Relaxed structures: Pca21 HfO2(110) on Pnma GeS(001)

2 cells of HfO2(110) on 2 of GeS(001), with [1-10] along [010]; the film is strained by +4.4% and −0.5% in the plane and −1.0% along its normal. The learned potential PET-MAD placed the film on the substrate, for up to three pairs of terminations. DFT then relaxed up to 6 Å on each side of the interface, with the rest of the substrate held and the rest of the film rigid, and the same atoms of each slab alone.

The interface (40 Ge, 40 Hf, 80 O and 40 S atoms), relaxed in r2SCAN+rVV10:
200
Lattice="7.2042 0 0 0 10.5188 0 0 0 53.76" pbc="T T F"
Ge 2.708 0.469 6.647
Ge 6.31 0.469 6.647
S 0.908 1.477 7.917
S 4.51 1.477 7.917
S 2.705 8.924 7.931
S 6.307 8.924 7.931
Ge 0.899 3.919 8.405
Ge 4.501 3.919 8.405
Ge 0.903 9.251 9.526
Ge 4.505 9.251 9.526
S 2.7 3.632 9.983
S 6.302 3.632 9.983
S 0.902 6.888 10.109
S 4.505 6.888 10.109
Ge 2.708 1.262 10.713
Ge 6.31 1.262 10.713
Ge 2.705 6.58 11.701
Ge 6.307 6.58 11.701
S 0.909 1.608 12.3
S 4.511 1.608 12.3
S 2.702 8.924 12.408
S 6.304 8.924 12.408
Ge 0.9 3.96 12.957
Ge 4.503 3.96 12.957
Ge 0.9 9.219 14.004
Ge 4.503 9.219 14.004
S 2.702 3.664 14.552
S 6.304 3.664 14.552
S 0.9 6.854 14.613
S 4.503 6.854 14.613
Ge 2.702 1.299 15.162
Ge 6.304 1.299 15.162
Ge 2.702 6.559 16.208
Ge 6.304 6.559 16.208
S 0.9 1.595 16.757
S 4.503 1.595 16.757
S 2.702 8.924 16.818
S 6.304 8.924 16.818
Ge 0.9 3.96 17.366
Ge 4.503 3.96 17.366
Ge 0.9 9.219 18.413
Ge 4.503 9.219 18.413
S 2.702 3.664 18.962
S 6.304 3.664 18.962
S 0.9 6.854 19.022
S 4.503 6.854 19.022
Ge 2.702 1.299 19.571
Ge 6.304 1.299 19.571
Ge 2.702 6.559 20.618
Ge 6.304 6.559 20.618
S 0.9 1.595 21.166
S 4.503 1.595 21.166
S 2.702 8.924 21.227
S 6.304 8.924 21.227
Ge 0.9 3.96 21.776
Ge 4.503 3.96 21.776
Ge 0.9 9.219 22.822
Ge 4.503 9.219 22.822
S 2.714 3.663 23.388
S 6.299 3.668 23.391
S 0.884 6.866 23.504
S 4.496 6.855 23.512
Ge 2.699 1.289 23.871
Ge 6.363 1.282 23.859
Ge 2.691 6.588 25.107
Ge 6.291 6.681 25.136
S 0.94 1.485 25.442
S 6.278 9.104 25.447
S 4.553 1.472 25.509
S 2.629 8.974 25.617
Ge 4.477 9.863 26.893
Ge 1.139 3.424 27.137
Ge 0.769 9.712 27.089
Ge 4.756 3.394 27.151
S 2.977 2.325 28.302
S 6.561 2.298 28.308
S 6.845 7.724 28.359
S 3.224 6.981 28.538
Ge 1.086 5.908 28.814
Ge 4.911 5.443 29.369
O 4.012 4.349 30.582
O 1.065 6.457 30.6
O 1.342 1.266 30.651
O 1.337 3.791 30.849
O 1.417 8.996 30.836
O 4.645 9.053 30.801
Hf 6.903 2.491 30.942
Hf 6.67 8.073 30.922
Hf 2.992 2.555 30.966
O 5.109 6.565 30.97
Hf 3.049 7.836 30.971
O 4.964 1.648 31.154
O 6.407 4.292 31.909
O 6.597 9.855 31.955
Hf 1.139 5.192 32.314
Hf 1.312 10.447 32.337
Hf 4.728 10.457 32.43
Hf 4.652 5.099 32.511
O 2.899 6.497 32.557
O 2.952 1.236 32.677
O 7.185 7.095 32.696
O 0.112 1.754 32.784
O 3.01 3.824 32.775
O 3.052 9.157 32.756
O 5.058 1.224 34.136
O 4.984 6.477 34.104
O 0.668 4.446 34.167
O 0.75 9.648 34.193
O 5.157 3.845 34.294
O 5.187 9.114 34.257
Hf 3.362 2.527 34.421
Hf 3.355 7.827 34.413
Hf 6.848 7.835 34.547
Hf 6.831 2.558 34.557
O 1.565 1.796 35.015
O 1.571 7.029 34.958
O 3.043 4.421 35.491
O 3.064 9.673 35.501
Hf 4.989 5.182 35.953
Hf 4.989 10.442 35.953
Hf 1.262 5.179 36.083
Hf 1.262 10.439 36.083
O 6.652 1.233 36.219
O 6.652 6.492 36.219
O 3.91 1.783 36.31
O 6.777 3.863 36.343
O 3.91 7.042 36.31
O 6.777 9.123 36.343
O 1.591 1.228 37.73
O 1.591 6.487 37.73
O 4.455 4.424 37.762
O 4.455 9.683 37.762
O 1.718 3.856 37.853
O 1.718 9.115 37.853
Hf 7.117 2.552 37.99
Hf 7.117 7.811 37.99
Hf 3.394 2.555 38.116
Hf 3.394 7.814 38.116
O 5.319 1.797 38.587
O 5.319 7.056 38.587
O 6.798 4.416 39.068
O 6.798 9.676 39.068
Hf 1.533 5.182 39.535
Hf 1.533 10.442 39.535
Hf 5.01 5.179 39.665
Hf 5.01 10.439 39.665
O 3.196 1.233 39.801
O 3.196 6.492 39.801
O 0.454 1.783 39.892
O 3.321 3.863 39.925
O 0.454 7.042 39.892
O 3.321 9.123 39.925
O 5.34 1.228 41.311
O 0.999 4.424 41.344
O 5.34 6.487 41.311
O 0.999 9.683 41.344
O 5.466 3.856 41.435
O 5.466 9.115 41.435
Hf 3.661 2.552 41.572
Hf 3.661 7.811 41.572
Hf 7.142 2.555 41.698
Hf 7.142 7.814 41.698
O 1.864 1.797 42.169
O 1.864 7.056 42.169
O 3.352 4.426 42.652
O 3.352 9.686 42.652
Hf 5.308 5.208 43.063
Hf 5.308 10.468 43.063
Hf 1.532 5.16 43.215
Hf 1.532 10.419 43.215
O 6.96 1.224 43.376
O 6.96 6.483 43.376
O 4.206 1.802 43.492
O 7.068 3.869 43.532
O 4.206 7.062 43.492
O 7.068 9.128 43.532
O 1.928 1.192 44.875
O 4.823 4.37 44.881
O 1.928 6.452 44.875
O 4.823 9.629 44.881
O 1.979 3.84 45.006
O 1.979 9.1 45.006
Hf 0.227 2.525 45.34
Hf 0.227 7.785 45.34
Hf 3.663 2.546 45.36
Hf 3.663 7.805 45.36
O 5.599 1.747 45.728
O 5.599 7.006 45.728
O 7.093 4.244 46.583
Hf 1.878 5.25 46.575
Hf 5.206 5.161 46.61
O 7.093 9.503 46.583
Hf 5.206 10.42 46.61
Hf 1.878 10.509 46.575
O 3.534 1.173 46.89
O 3.534 6.433 46.89
O 0.72 1.538 47.033
O 0.72 6.797 47.033
O 3.631 3.952 47.072
O 3.631 9.211 47.072

The strained slab of Pca21 HfO2(110) alone (40 Hf and 80 O atoms), relaxed in r2SCAN+rVV10:
120
Lattice="7.2042 0 0 0 10.5188 0 0 0 30.24" pbc="T T F"
O 1.278 1.326 6.882
O 4.213 4.165 6.923
O 1.278 6.586 6.882
O 4.214 9.424 6.923
O 1.397 3.809 7.072
O 1.397 9.069 7.072
Hf 6.914 2.543 7.338
Hf 6.914 7.802 7.338
O 5.039 1.613 7.393
Hf 3.046 2.627 7.38
O 5.038 6.872 7.393
Hf 3.046 7.887 7.38
O 6.532 4.378 8.225
O 6.532 9.637 8.225
Hf 1.259 5.181 8.594
Hf 4.702 5.153 8.618
Hf 1.259 10.441 8.594
Hf 4.702 10.412 8.618
O 2.941 1.213 8.95
O 2.941 6.472 8.95
O 0.103 1.754 9.069
O 3.004 3.827 9.082
O 0.103 7.013 9.069
O 3.004 9.086 9.082
O 5.066 1.229 10.416
O 5.066 6.488 10.416
O 0.722 4.438 10.462
O 0.723 9.697 10.462
O 5.175 3.845 10.575
O 5.175 9.105 10.575
Hf 3.393 2.523 10.736
Hf 3.393 7.782 10.736
Hf 6.826 2.571 10.885
Hf 6.826 7.83 10.885
O 1.575 1.803 11.304
O 1.575 7.063 11.304
O 3.067 4.415 11.801
O 3.067 9.675 11.801
Hf 5.004 5.176 12.247
Hf 5.004 10.435 12.247
Hf 1.277 5.173 12.377
Hf 1.277 10.433 12.377
O 6.667 1.227 12.513
O 6.667 6.486 12.513
O 3.925 1.776 12.604
O 6.792 3.857 12.637
O 3.925 7.036 12.604
O 6.792 9.117 12.637
O 1.607 1.222 14.023
O 1.607 6.481 14.023
O 1.733 3.85 14.147
O 4.47 4.418 14.056
O 1.733 9.109 14.147
O 4.47 9.677 14.056
Hf 7.132 2.546 14.284
Hf 7.132 7.805 14.284
Hf 3.409 2.549 14.41
Hf 3.409 7.808 14.41
O 5.335 1.791 14.881
O 5.335 7.05 14.881
O 6.813 4.41 15.361
O 6.813 9.669 15.361
Hf 1.548 5.176 15.828
Hf 1.548 10.435 15.828
Hf 5.025 5.173 15.959
Hf 5.025 10.433 15.959
O 3.211 1.227 16.094
O 3.211 6.486 16.094
O 0.469 1.776 16.185
O 3.336 3.857 16.219
O 0.469 7.036 16.185
O 3.336 9.117 16.219
O 5.355 1.222 17.605
O 1.014 4.418 17.638
O 5.355 6.481 17.605
O 1.014 9.677 17.638
O 5.481 3.85 17.728
O 5.481 9.109 17.728
Hf 3.676 2.546 17.865
Hf 3.676 7.805 17.865
Hf 7.157 2.549 17.991
Hf 7.157 7.808 17.991
O 1.879 1.791 18.462
O 1.879 7.05 18.462
O 3.367 4.42 18.946
O 3.367 9.68 18.946
Hf 5.323 5.202 19.357
Hf 5.323 10.462 19.357
Hf 1.546 5.153 19.509
Hf 1.546 10.413 19.509
O 6.975 1.218 19.67
O 6.975 6.477 19.67
O 4.221 1.796 19.785
O 7.083 3.863 19.826
O 4.221 7.056 19.785
O 7.083 9.122 19.826
O 1.943 1.186 21.169
O 4.838 4.364 21.175
O 1.943 6.446 21.169
O 4.838 9.623 21.175
O 1.994 3.834 21.299
O 1.994 9.093 21.299
Hf 0.242 2.519 21.634
Hf 0.242 7.778 21.634
Hf 3.679 2.54 21.654
Hf 3.679 7.799 21.654
O 5.614 1.741 22.022
O 5.614 7 22.022
O 7.108 4.237 22.876
Hf 1.893 5.244 22.868
Hf 5.221 5.155 22.904
O 7.108 9.497 22.876
Hf 5.221 10.414 22.904
Hf 1.893 10.503 22.868
O 3.549 1.167 23.184
O 3.549 6.426 23.184
O 0.735 1.532 23.326
O 0.735 6.791 23.326
O 3.646 3.946 23.366
O 3.646 9.205 23.366

The interface (40 Ge, 40 Hf, 80 O and 40 S atoms), relaxed in r2SCAN+rVV10:
200
Lattice="7.2042 0 0 0 10.5188 0 0 0 56" pbc="T T F"
Ge 2.708 0.469 7.392
Ge 6.31 0.469 7.392
S 0.908 1.477 8.662
S 4.51 1.477 8.662
S 2.705 8.924 8.676
S 6.307 8.924 8.676
Ge 0.899 3.919 9.15
Ge 4.501 3.919 9.15
Ge 0.903 9.251 10.271
Ge 4.505 9.251 10.271
S 2.7 3.632 10.728
S 6.302 3.632 10.728
S 0.902 6.888 10.854
S 4.505 6.888 10.854
Ge 2.708 1.262 11.458
Ge 6.31 1.262 11.458
Ge 2.705 6.58 12.446
Ge 6.307 6.58 12.446
S 0.909 1.608 13.045
S 4.511 1.608 13.045
S 2.702 8.924 13.153
S 6.304 8.924 13.153
Ge 0.9 3.96 13.702
Ge 4.503 3.96 13.702
Ge 0.9 9.219 14.748
Ge 4.503 9.219 14.748
S 2.702 3.664 15.297
S 6.304 3.664 15.297
S 0.9 6.854 15.358
S 4.503 6.854 15.358
Ge 2.702 1.299 15.907
Ge 6.304 1.299 15.907
Ge 2.702 6.559 16.953
Ge 6.304 6.559 16.953
S 0.9 1.595 17.502
S 4.503 1.595 17.502
S 2.702 8.924 17.563
S 6.304 8.924 17.563
Ge 0.9 3.96 18.111
Ge 4.503 3.96 18.111
Ge 0.9 9.219 19.158
Ge 4.503 9.219 19.158
S 2.702 3.664 19.706
S 6.304 3.664 19.706
S 0.9 6.854 19.767
S 4.503 6.854 19.767
Ge 2.702 1.299 20.316
Ge 6.304 1.299 20.316
Ge 2.702 6.559 21.363
Ge 6.304 6.559 21.363
S 0.9 1.595 21.911
S 4.503 1.595 21.911
S 2.702 8.924 21.972
S 6.304 8.924 21.972
Ge 0.9 3.96 22.521
Ge 4.503 3.96 22.521
Ge 0.9 9.219 23.567
Ge 4.503 9.219 23.567
S 2.709 3.672 24.143
S 6.287 3.669 24.131
S 4.504 6.862 24.232
S 0.925 6.863 24.254
Ge 2.653 1.29 24.622
Ge 6.301 1.292 24.603
Ge 6.302 6.558 25.828
Ge 2.73 6.661 25.874
S 0.847 1.504 26.189
S 4.482 1.491 26.247
S 2.711 9.09 26.244
S 6.388 8.941 26.387
Ge 4.537 9.916 27.609
Ge 0.78 3.463 27.721
Ge 1.018 9.597 27.913
Ge 4.254 3.495 27.958
S 2.428 2.312 28.969
S 6.201 2.514 28.996
S 2.119 7.623 29.101
S 6.119 6.764 29.238
Ge 0.917 5.671 29.71
Ge 4.446 5.338 30.156
O 4.07 6.862 31.149
O 4.266 2.1 31.168
Hf 2.365 2.365 31.633
Hf 6.146 2.578 31.631
O 0.83 6.313 31.644
Hf 6.017 7.894 31.583
O 0.683 1.158 31.737
O 5.249 4.552 31.673
Hf 2.298 7.707 31.695
O 0.757 3.717 31.755
O 0.579 8.923 31.758
O 4.879 9.45 31.767
O 2.853 3.783 33.127
O 2.671 9.044 33.188
O 2.829 1.1 33.32
O 5.653 1.528 33.287
O 5.64 6.89 33.251
Hf 0.948 10.354 33.323
Hf 1.061 5.002 33.368
O 2.823 6.379 33.391
Hf 4.497 10.292 33.548
Hf 4.538 5.086 33.587
O 6.433 4.159 33.931
O 6.419 9.503 34.013
O 0.735 1.693 34.539
O 0.702 6.913 34.507
Hf 2.655 2.412 35.02
Hf 2.604 7.717 35.032
Hf 6.147 7.673 35.147
Hf 6.13 2.381 35.151
O 4.338 3.727 35.273
O 1.58 4.277 35.318
O 4.309 8.974 35.258
O 1.542 9.546 35.346
O 4.429 1.089 35.411
O 4.486 6.334 35.384
O 2.136 1.643 36.809
O 6.477 3.707 36.777
O 2.136 6.903 36.809
O 6.477 8.966 36.777
O 6.604 1.076 36.9
O 6.604 6.335 36.9
Hf 4.798 5.031 37.037
Hf 4.798 10.29 37.037
Hf 1.075 5.034 37.163
Hf 1.075 10.293 37.163
O 3.001 4.276 37.634
O 3.001 9.536 37.634
O 4.48 1.636 38.115
O 4.48 6.895 38.115
Hf 6.419 2.402 38.582
Hf 6.419 7.661 38.582
Hf 2.692 2.399 38.712
Hf 2.692 7.659 38.712
O 0.878 3.712 38.848
O 0.878 8.971 38.848
O 5.34 4.262 38.939
O 5.34 9.521 38.939
O 1.003 1.083 38.972
O 1.003 6.342 38.972
O 5.885 1.643 40.391
O 3.022 3.707 40.358
O 5.885 6.903 40.391
O 3.022 8.966 40.358
O 3.148 1.076 40.482
O 3.148 6.335 40.482
Hf 1.343 5.031 40.619
Hf 1.343 10.29 40.619
Hf 4.824 5.034 40.745
Hf 4.824 10.293 40.745
O 6.749 4.276 41.216
O 6.749 9.536 41.216
O 1.024 1.636 41.696
O 1.024 6.895 41.696
Hf 2.963 2.402 42.163
Hf 2.963 7.661 42.163
Hf 6.44 2.399 42.294
Hf 6.44 7.659 42.294
O 4.626 3.712 42.429
O 4.626 8.971 42.429
O 1.884 4.262 42.52
O 1.884 9.521 42.52
O 4.751 1.083 42.554
O 4.751 6.342 42.554
O 6.743 3.726 43.935
O 6.743 8.985 43.935
O 2.462 1.627 43.984
O 2.462 6.886 43.984
O 6.916 1.094 44.055
O 6.916 6.353 44.055
Hf 5.076 5.053 44.192
Hf 5.076 10.312 44.192
Hf 1.424 5.083 44.291
Hf 1.424 10.342 44.291
O 3.331 4.293 44.865
O 3.331 9.552 44.865
O 4.795 1.646 45.324
O 4.795 6.905 45.324
Hf 6.738 2.444 45.71
Hf 6.738 7.704 45.71
O 1.185 3.73 45.967
O 1.185 8.989 45.967
Hf 3.031 2.358 46.072
O 5.723 4.373 46.125
Hf 3.031 7.618 46.072
O 5.723 9.633 46.125
O 1.303 1.11 46.18
O 1.303 6.37 46.18
O 6.207 1.884 47.534
O 6.207 7.143 47.534
Hf 1.743 4.907 47.605
Hf 1.743 10.166 47.605
O 3.452 0.832 47.668
O 3.103 3.481 47.726
O 3.452 6.091 47.668
O 3.103 8.74 47.726
Hf 5.445 0.145 47.758
Hf 5.445 5.404 47.758
O 0.005 4.814 48.577
O 0.005 10.073 48.577

The strained slab of Pca21 HfO2(110) alone (40 Hf and 80 O atoms), relaxed in r2SCAN+rVV10:
120
Lattice="7.2042 0 0 0 10.5188 0 0 0 32" pbc="T T F"
O 3.998 2.142 7.133
O 3.999 7.401 7.133
Hf 5.821 2.65 7.903
Hf 5.821 7.91 7.903
O 0.728 0.986 7.998
O 0.573 3.549 8.038
O 0.728 6.245 7.998
O 0.573 8.808 8.038
Hf 2.247 2.293 8.083
Hf 2.247 7.552 8.083
O 5.079 4.41 8.174
O 5.079 9.67 8.173
O 2.702 3.733 9.487
O 2.703 8.993 9.487
O 5.462 1.728 9.566
Hf 0.933 4.992 9.595
O 5.462 6.988 9.566
Hf 0.933 10.252 9.595
O 2.789 1.076 9.674
O 2.789 6.336 9.674
Hf 4.461 5.036 9.944
Hf 4.461 10.295 9.944
O 6.406 4.312 10.417
O 6.406 9.571 10.417
O 0.665 1.704 10.803
O 0.665 6.963 10.803
Hf 2.576 2.437 11.373
Hf 2.576 7.697 11.373
Hf 6.112 2.414 11.489
Hf 6.112 7.673 11.489
O 4.28 3.706 11.617
O 4.28 8.966 11.617
O 4.433 1.083 11.737
O 1.553 4.279 11.678
O 4.433 6.342 11.737
O 1.553 9.538 11.678
O 2.105 1.637 13.146
O 6.446 3.7 13.114
O 2.105 6.896 13.146
O 6.446 8.96 13.114
O 6.573 1.069 13.237
O 6.573 6.328 13.237
Hf 4.767 5.024 13.374
Hf 4.767 10.284 13.374
Hf 1.044 5.027 13.5
Hf 1.044 10.286 13.5
O 2.97 4.269 13.971
O 2.97 9.529 13.971
O 4.449 1.629 14.452
O 4.449 6.888 14.452
Hf 6.388 2.395 14.918
Hf 6.388 7.654 14.918
Hf 2.661 2.392 15.049
Hf 2.661 7.652 15.049
O 0.847 3.705 15.185
O 0.847 8.964 15.185
O 0.972 1.076 15.309
O 5.309 4.255 15.275
O 0.972 6.335 15.309
O 5.309 9.514 15.275
O 5.853 1.637 16.728
O 2.99 3.7 16.695
O 5.853 6.896 16.728
O 2.99 8.96 16.695
O 3.117 1.069 16.819
O 3.117 6.328 16.819
Hf 1.311 5.024 16.956
Hf 1.311 10.284 16.956
Hf 4.792 5.027 17.081
Hf 4.792 10.286 17.081
O 6.718 4.269 17.552
O 6.718 9.529 17.552
O 0.993 1.629 18.033
O 0.993 6.888 18.033
Hf 2.932 2.395 18.5
Hf 2.932 7.654 18.5
Hf 6.409 2.392 18.631
Hf 6.409 7.652 18.631
O 4.595 3.705 18.766
O 4.595 8.964 18.766
O 4.72 1.076 18.89
O 1.853 4.255 18.857
O 4.72 6.335 18.89
O 1.853 9.514 18.857
O 2.43 1.62 20.321
O 6.712 3.719 20.271
O 2.43 6.88 20.321
O 6.712 8.978 20.271
O 6.885 1.087 20.392
O 6.885 6.346 20.392
Hf 5.045 5.046 20.529
Hf 5.045 10.306 20.529
Hf 1.393 5.076 20.628
Hf 1.393 10.336 20.628
O 3.3 4.286 21.202
O 3.3 9.545 21.202
O 4.764 1.639 21.661
O 4.764 6.899 21.661
Hf 6.707 2.437 22.047
Hf 6.707 7.697 22.047
O 1.154 3.723 22.304
O 1.154 8.983 22.304
Hf 3 2.352 22.409
Hf 3 7.611 22.409
O 1.272 1.103 22.517
O 5.692 4.367 22.462
O 1.272 6.363 22.517
O 5.692 9.626 22.462
O 6.176 1.877 23.871
Hf 1.712 4.9 23.942
O 6.176 7.136 23.871
Hf 1.712 10.159 23.942
O 3.421 0.825 24.005
O 3.421 6.084 24.005
Hf 5.414 0.138 24.094
O 3.072 3.474 24.063
Hf 5.414 5.397 24.094
O 3.072 8.733 24.063
O 7.178 4.807 24.914
O 7.178 10.066 24.914
